Relaxed structures: Ima2 Sr2In2O5(100) on P3121 Te(10-10)

3 cells of Sr2In2O5(100) on 4 of Te(10-10), with [010] along [0001]; the film is strained by +2.3% and −1.8% in the plane and +0.2% along its normal. The learned potential PET-MAD placed the film on the substrate, for up to three pairs of terminations. DFT then relaxed up to 6 Å on each side of the interface, with the rest of the substrate held and the rest of the film rigid, and the same atoms of each slab alone.

The interface (36 In, 90 O, 36 Sr and 72 Te atoms), relaxed in r2SCAN+rVV10:
234
Lattice="0 5.9503 0 -17.8663 0 0 0 0 60.48" pbc="T T F"
Te -15.118 5.838 6.934
Te -10.651 5.838 6.934
Te -6.184 5.838 6.934
Te -1.718 5.838 6.934
Te -16.798 1.902 7.847
Te -12.331 1.902 7.847
Te -7.864 1.902 7.847
Te -3.398 1.902 7.847
Te -15.049 3.876 8.959
Te -10.583 3.876 8.959
Te -6.116 3.876 8.959
Te -1.65 3.876 8.959
Te -17.294 5.936 10.855
Te -12.827 5.936 10.855
Te -8.361 5.936 10.855
Te -3.894 5.936 10.855
Te -14.585 1.983 11.868
Te -10.118 1.983 11.868
Te -5.651 1.983 11.868
Te -1.185 1.983 11.868
Te -17.274 3.967 12.894
Te -12.807 3.967 12.894
Te -8.341 3.967 12.894
Te -3.874 3.967 12.894
Te -15.041 0 14.71
Te -10.574 0 14.71
Te -6.107 0 14.71
Te -1.641 0 14.71
Te -16.818 1.983 15.737
Te -12.351 1.983 15.737
Te -7.885 1.983 15.737
Te -3.418 1.983 15.737
Te -15.041 3.967 16.763
Te -10.574 3.967 16.763
Te -6.107 3.967 16.763
Te -1.641 3.967 16.763
Te -17.274 0 18.579
Te -12.807 0 18.579
Te -8.341 0 18.579
Te -3.874 0 18.579
Te -14.585 1.983 19.605
Te -10.118 1.983 19.605
Te -5.651 1.983 19.605
Te -1.185 1.983 19.605
Te -17.274 3.967 20.631
Te -12.807 3.967 20.631
Te -8.341 3.967 20.631
Te -3.874 3.967 20.631
Te -15.041 0 22.447
Te -10.574 0 22.447
Te -6.107 0 22.447
Te -1.641 0 22.447
Te -16.818 1.983 23.473
Te -12.351 1.983 23.473
Te -7.885 1.983 23.473
Te -3.418 1.983 23.473
Te -1.652 3.941 24.448
Te -15.127 3.991 24.449
Te -6.14 3.987 24.447
Te -10.682 4 24.496
Te -4.352 0.245 26.444
Te -14.849 0.725 26.976
Te -1.642 1.17 26.953
Te -10.978 1.323 27.646
Te -8.393 4.92 27.643
Te -6.747 2.694 27.742
Te -14.023 4.233 27.837
Te -3.448 3.765 28.006
Te -16.941 2.488 28.445
In -13.315 1.306 29.3
In -8.625 1.398 29.366
Te -11.008 4.076 29.492
Te -17.829 4.852 29.512
Te -5.062 5.504 29.454
In -2.509 1 29.568
O -3.446 2.825 29.865
O -12.436 3.055 30.304
O -9.676 2.996 30.356
O -10.908 5.189 31.055
O -13.993 0.907 31.188
O -7.827 1.05 31.247
O -16.786 4.851 31.2
O -5.265 4.646 31.279
O -1.674 0.788 31.389
Sr -5.432 2.06 31.467
Sr -14.23 4.414 31.586
Sr -2.45 4.304 31.723
Sr -8.213 4.586 31.707
Sr -17.087 1.391 31.78
Sr -11.153 1.535 31.886
O -0.791 3.103 33.131
O -3.798 2.778 33.168
O -15.647 2.851 33.175
O -12.693 3.134 33.222
O -6.765 3.181 33.208
O -9.672 2.949 33.31
In -14.036 1.456 33.419
In -2.117 1.409 33.467
In -8.07 1.508 33.454
In -17.046 4.458 33.484
In -11.088 4.506 33.517
In -5.139 4.547 33.549
O -15.387 5.781 33.64
O -9.473 5.863 33.635
O -3.404 5.688 33.729
O -12.386 0.193 33.772
O -6.484 0.183 33.83
O -0.416 0.184 33.854
Sr -13.911 4.336 35.149
Sr -16.806 1.598 35.229
Sr -10.875 1.624 35.239
Sr -4.941 1.612 35.158
Sr -1.935 4.32 35.209
Sr -7.979 4.353 35.165
O -14.29 1.942 35.646
O -8.335 1.942 35.646
O -2.379 1.942 35.646
O -17.265 3.99 35.647
O -11.309 3.99 35.647
O -5.354 3.99 35.647
O -17.641 0.78 37.424
O -11.686 0.78 37.424
O -5.73 0.78 37.424
In -13.774 1.121 37.425
In -7.819 1.121 37.425
In -1.863 1.121 37.425
In -16.749 4.813 37.425
In -10.794 4.813 37.425
In -4.838 4.813 37.425
O -14.66 5.151 37.424
O -8.705 5.151 37.424
O -2.749 5.151 37.424
O -14.299 1.942 39.201
O -8.344 1.942 39.201
O -2.388 1.942 39.201
O -17.269 3.99 39.202
O -11.314 3.99 39.202
O -5.358 3.99 39.202
Sr -16.923 1.599 39.694
Sr -10.968 1.599 39.694
Sr -5.013 1.599 39.694
Sr -13.946 4.333 39.693
Sr -7.991 4.333 39.693
Sr -2.035 4.333 39.693
O -12.545 0.02 41.128
O -6.59 0.02 41.128
O -0.634 0.02 41.128
O -15.52 5.909 41.131
O -9.565 5.909 41.131
O -3.609 5.909 41.131
In -14.049 1.479 41.394
In -8.093 1.479 41.394
In -2.138 1.479 41.394
In -17.026 4.453 41.394
In -11.071 4.453 41.394
In -5.115 4.453 41.394
O -12.545 2.936 41.657
O -6.589 2.936 41.657
O -0.634 2.936 41.657
O -15.525 2.994 41.662
O -9.569 2.994 41.662
O -3.614 2.994 41.662
Sr -16.929 1.357 43.095
Sr -10.974 1.357 43.095
Sr -5.018 1.357 43.095
Sr -13.953 4.574 43.094
Sr -7.997 4.574 43.094
Sr -2.042 4.574 43.094
O -14.287 1.015 43.587
O -8.332 1.015 43.587
O -2.376 1.015 43.587
O -17.268 4.917 43.587
O -11.312 4.917 43.587
O -5.357 4.917 43.587
In -13.771 1.838 45.365
In -7.816 1.838 45.365
In -1.861 1.838 45.365
O -17.638 2.176 45.364
O -11.682 2.176 45.364
O -5.727 2.176 45.364
O -14.663 3.755 45.365
O -8.708 3.755 45.365
O -2.752 3.755 45.365
In -16.752 4.096 45.365
In -10.797 4.096 45.365
In -4.841 4.096 45.365
O -14.291 1.015 47.142
O -8.336 1.015 47.142
O -2.381 1.015 47.142
O -17.277 4.917 47.142
O -11.321 4.917 47.142
O -5.366 4.917 47.142
Sr -16.924 1.358 47.633
Sr -10.968 1.358 47.633
Sr -5.013 1.358 47.633
Sr -13.946 4.574 47.634
Sr -7.99 4.574 47.634
Sr -2.035 4.574 47.634
O -15.541 2.957 49.044
O -12.55 2.958 48.973
O -9.585 2.957 49.044
O -6.594 2.958 48.973
O -3.63 2.957 49.044
O -0.639 2.958 48.973
In -14.021 1.509 49.261
In -8.066 1.509 49.261
In -2.111 1.509 49.261
In -16.999 4.481 49.391
In -11.043 4.481 49.391
In -5.088 4.481 49.391
O -12.491 0.117 49.595
O -6.535 0.117 49.595
O -0.58 0.117 49.595
O -15.454 5.938 49.586
O -9.499 5.938 49.586
O -3.543 5.938 49.586
Sr -16.898 1.696 50.951
Sr -10.942 1.696 50.951
Sr -4.987 1.696 50.951
Sr -13.784 4.4 51.218
Sr -7.829 4.4 51.218
Sr -1.873 4.4 51.218
O -17.319 3.984 51.406
O -11.364 3.984 51.406
O -5.408 3.984 51.406
O -14.307 2.017 51.584
O -8.352 2.017 51.584
O -2.397 2.017 51.584
In -14.015 1.099 53.303
In -8.059 1.099 53.303
In -2.104 1.099 53.303
O -13.954 5.169 53.617
O -7.999 5.169 53.617
O -2.043 5.169 53.617

The strained slab of Ima2 Sr2In2O5(100) alone (36 In, 90 O and 36 Sr atoms), relaxed in r2SCAN+rVV10:
162
Lattice="0 5.9503 0 -17.8663 0 0 0 0 38.4" pbc="T T F"
Sr -11.528 4.328 6.903
O -13.697 4.066 7.55
O -3.886 2.494 7.709
O -9.905 3.044 7.721
In -3.292 0.657 8.002
In -15.231 3.287 8.623
O -10.997 5.668 8.837
O -14.771 1.357 8.861
O -16.876 4.441 8.969
O -4.584 5.369 9.013
O -1.626 0.446 9.079
In -10.097 1.548 9.05
O -8.079 0.982 9.214
Sr -2.361 3.872 9.25
Sr -5.722 1.723 9.338
Sr -8.519 4.501 9.342
Sr -13.4 5.522 9.375
Sr -17.12 0.938 9.53
O -3.851 2.717 10.841
O -9.844 2.752 10.833
O -6.849 3.32 10.831
O -0.826 2.919 10.942
O -12.843 3.406 10.85
O -15.708 2.837 10.988
In -5.054 4.567 11.143
In -2.132 1.272 11.239
In -17.061 4.368 11.187
In -8.061 1.451 11.328
In -14.041 1.659 11.291
In -11.113 4.518 11.326
O -15.426 5.881 11.379
O -0.442 0.049 11.626
O -12.47 0.26 11.588
O -6.355 0.269 11.559
O -9.405 5.689 11.566
O -3.43 5.7 11.768
Sr -14.03 4.454 12.842
Sr -16.876 1.572 12.93
Sr -10.915 1.602 12.91
Sr -4.839 1.614 12.954
Sr -1.903 4.277 12.966
Sr -7.789 4.38 12.955
O -14.273 1.95 13.407
O -8.318 1.95 13.407
O -2.363 1.95 13.407
O -17.248 3.998 13.408
O -11.293 3.998 13.408
O -5.337 3.998 13.408
O -17.625 0.788 15.185
O -11.669 0.788 15.185
O -5.714 0.788 15.185
In -13.758 1.129 15.186
In -7.802 1.129 15.186
In -1.847 1.129 15.186
In -16.733 4.821 15.186
In -10.777 4.821 15.186
In -4.822 4.821 15.186
O -14.644 5.159 15.185
O -8.688 5.159 15.185
O -2.733 5.159 15.185
O -14.282 1.95 16.962
O -8.327 1.95 16.962
O -2.372 1.95 16.962
O -17.253 3.998 16.963
O -11.297 3.998 16.963
O -5.342 3.998 16.963
Sr -16.907 1.607 17.455
Sr -10.951 1.607 17.455
Sr -4.996 1.607 17.455
Sr -13.93 4.341 17.454
Sr -7.974 4.341 17.454
Sr -2.019 4.341 17.454
O -12.528 0.029 18.889
O -6.573 0.029 18.889
O -0.618 0.029 18.889
O -15.503 5.917 18.892
O -9.548 5.917 18.892
O -3.592 5.917 18.892
In -14.032 1.487 19.155
In -8.076 1.487 19.155
In -2.121 1.487 19.155
In -17.009 4.461 19.155
In -11.054 4.461 19.155
In -5.099 4.461 19.155
O -12.528 2.945 19.418
O -6.573 2.945 19.418
O -0.617 2.945 19.418
O -15.508 3.002 19.423
O -9.553 3.002 19.423
O -3.597 3.002 19.423
Sr -16.913 1.366 20.856
Sr -10.957 1.366 20.856
Sr -5.002 1.366 20.856
Sr -13.936 4.582 20.855
Sr -7.98 4.582 20.855
Sr -2.025 4.582 20.855
O -14.27 1.023 21.348
O -8.315 1.023 21.348
O -2.359 1.023 21.348
O -17.251 4.925 21.348
O -11.296 4.925 21.348
O -5.34 4.925 21.348
In -13.755 1.846 23.126
In -7.799 1.846 23.126
In -1.844 1.846 23.126
O -17.621 2.184 23.125
O -11.666 2.184 23.125
O -5.71 2.184 23.125
O -14.647 3.763 23.126
O -8.691 3.763 23.126
O -2.736 3.763 23.126
In -16.735 4.104 23.127
In -10.78 4.104 23.127
In -4.825 4.104 23.127
O -14.275 1.023 24.903
O -8.319 1.023 24.903
O -2.364 1.023 24.903
O -17.26 4.925 24.903
O -11.305 4.925 24.903
O -5.349 4.925 24.903
Sr -16.907 1.366 25.394
Sr -10.952 1.366 25.394
Sr -4.997 1.366 25.394
Sr -13.929 4.582 25.396
Sr -7.974 4.582 25.396
Sr -2.018 4.582 25.396
O -12.533 2.966 26.734
O -6.578 2.966 26.734
O -0.622 2.966 26.734
O -15.524 2.965 26.805
O -9.569 2.965 26.805
O -3.613 2.965 26.805
In -14.005 1.517 27.022
In -8.049 1.517 27.022
In -2.094 1.517 27.022
In -16.982 4.489 27.152
In -11.027 4.489 27.152
In -5.071 4.489 27.152
O -15.438 5.946 27.347
O -9.482 5.946 27.347
O -3.527 5.946 27.347
O -12.474 0.125 27.356
O -6.519 0.125 27.356
O -0.564 0.125 27.356
Sr -16.881 1.704 28.712
Sr -10.926 1.704 28.712
Sr -4.97 1.704 28.712
Sr -13.768 4.408 28.979
Sr -7.812 4.408 28.979
Sr -1.857 4.408 28.979
O -17.302 3.992 29.167
O -11.347 3.992 29.167
O -5.392 3.992 29.167
O -14.291 2.026 29.345
O -8.335 2.026 29.345
O -2.38 2.026 29.345
In -13.998 1.107 31.064
In -8.043 1.107 31.064
In -2.087 1.107 31.064
O -13.938 5.178 31.378
O -7.982 5.178 31.378
O -2.027 5.178 31.378
